Relaxed crystal structures

SrLaAlO4 (P42/nmc), relaxed in r2SCAN:
{"group": "P4_2/nmc", "origin": 1, "cell": {"a": 7.532, "c": 12.564}, "sites": [["Sr", "8g", 0, 0.2493, 0.1065], ["La", "8g", 0, 0.2506, 0.3896], ["Al", "8g", 0, 0.2504, 0.7512], ["O", "8g", 0, 0.2638, 0.9083], ["O", "8g", 0, 0.2374, 0.5853], ["O", "4c", 0, 0, 0.7491], ["O", "4d", 0, 0.5, 0.7458], ["O", "8e", 0.25, 0.25, 0.75]]}

BaNdAlO4 (P212121), relaxed in r2SCAN:
{"group": "P2_12_12_1", "cell": {"a": 7.153, "b": 5.791, "c": 9.767}, "sites": [["Ba", "4a", 0.6657, 0.2399, 0.669], ["Nd", "4a", 0.0019, 0.2658, 0.9477], ["Al", "4a", 0.2216, 0.2321, 0.6672], ["O", "4a", 1.0012, 0.1163, 0.7061], ["O", "4a", 0.3358, 0.2462, 0.8275], ["O", "4a", 0.2623, 0.4904, 0.5755], ["O", "4a", 0.3115, 0.0078, 0.5633]]}

BaSmAlO4 (P212121), relaxed in r2SCAN:
{"group": "P2_12_12_1", "cell": {"a": 7.068, "b": 5.748, "c": 9.696}, "sites": [["Ba", "4a", 0.6688, 0.2419, 0.6697], ["Sm", "4a", 0.0016, 0.2631, 0.9494], ["Al", "4a", 0.2212, 0.2318, 0.6681], ["O", "4a", 0.0042, 0.1006, 0.7105], ["O", "4a", 0.3377, 0.2467, 0.8291], ["O", "4a", 0.2622, 0.4917, 0.5746], ["O", "4a", 0.3134, 0.0088, 0.5611]]}

BaGaAlO4 (P63), relaxed in PBEsol:
{"group": "P6_3", "cell": {"a": 5.236, "c": 8.982}, "sites": [["Ba", "2a", 0, 0, 0.25], ["Al", "2b", "1/3", "2/3", 0.0515], ["Ga", "2b", "1/3", "2/3", 0.4487], ["O", "2b", "1/3", "2/3", 0.2451], ["O", "6c", 0.3309, 0.9887, -0.0024]]}

BaPrAlO4 (P212121), relaxed in r2SCAN:
{"group": "P2_12_12_1", "cell": {"a": 7.203, "b": 5.814, "c": 9.812}, "sites": [["Ba", "4a", 0.6637, 0.2385, 0.6687], ["Pr", "4a", 0.002, 0.2672, 0.9468], ["Al", "4a", 0.2217, 0.2325, 0.6668], ["O", "4a", -0.0005, 0.1258, 0.7032], ["O", "4a", 0.3345, 0.2458, 0.8267], ["O", "4a", 0.2628, 0.4899, 0.5762], ["O", "4a", 0.3106, 0.0073, 0.565]]}

BeScAlO4 (Pnma), relaxed in PBEsol:
{"group": "Pnma", "cell": {"a": 10.029, "b": 5.736, "c": 4.557}, "sites": [["Sc", "4c", 0.2251, 0.25, 0.4874], ["Al", "4a", 0, 0, 0], ["Be", "4c", 0.4164, 0.25, 0.9215], ["O", "4c", 0.0626, 0.25, 0.7644], ["O", "4c", 0.4201, 0.25, 0.2697], ["O", "8d", 0.1522, 0.5246, 0.2514]]}

LuBeAlO4 (Pnma), relaxed in PBEsol:
{"group": "Pnma", "cell": {"a": 10.371, "b": 5.899, "c": 4.618}, "sites": [["Lu", "4c", 0.2237, 0.25, 0.4795], ["Al", "4a", 0, 0, 0], ["Be", "4c", 0.4218, 0.25, 0.9142], ["O", "4c", 0.0622, 0.25, 0.7768], ["O", "4c", 0.4245, 0.25, 0.2599], ["O", "8d", 0.1451, 0.5306, 0.2471]]}

BeGaAlO4 (Pnma), relaxed in PBEsol:
{"group": "Pnma", "cell": {"a": 9.652, "b": 5.583, "c": 4.485}, "sites": [["Ga", "4c", 0.2252, 0.25, 0.4912], ["Al", "4a", 0, 0, 0], ["Be", "4c", 0.4103, 0.25, 0.9304], ["O", "4c", 0.0641, 0.25, 0.7491], ["O", "4c", 0.4148, 0.25, 0.2811], ["O", "8d", 0.1589, 0.5192, 0.2553]]}

BeScAlO4 (Pnma), relaxed in r2SCAN:
{"group": "Pnma", "cell": {"a": 9.374, "b": 3.038, "c": 9.597}, "sites": [["Al", "4c", 0.116, 0.25, 0.5609], ["Sc", "4c", 0.1132, 0.25, 0.1861], ["Be", "4c", 0.1664, 0.25, 0.8728], ["O", "4c", 0.006, 0.25, 0.876], ["O", "4c", 0.2303, 0.25, 0.7258], ["O", "4c", 0.2609, 0.25, 0.0041], ["O", "4c", 0.0106, 0.25, 0.3899]]}

BeScAlO4 (Pnma), relaxed in r2SCAN:
{"group": "Pnma", "cell": {"a": 9.742, "b": 5.815, "c": 4.594}, "sites": [["Al", "4c", 0.2254, 0.25, 0.4956], ["Sc", "4a", 0, 0, 0], ["Be", "4c", 0.3967, 0.25, 0.9384], ["O", "4c", 0.062, 0.25, 0.7029], ["O", "4c", 0.3942, 0.25, 0.2811], ["O", "8d", 0.1725, 0.5258, 0.2721]]}
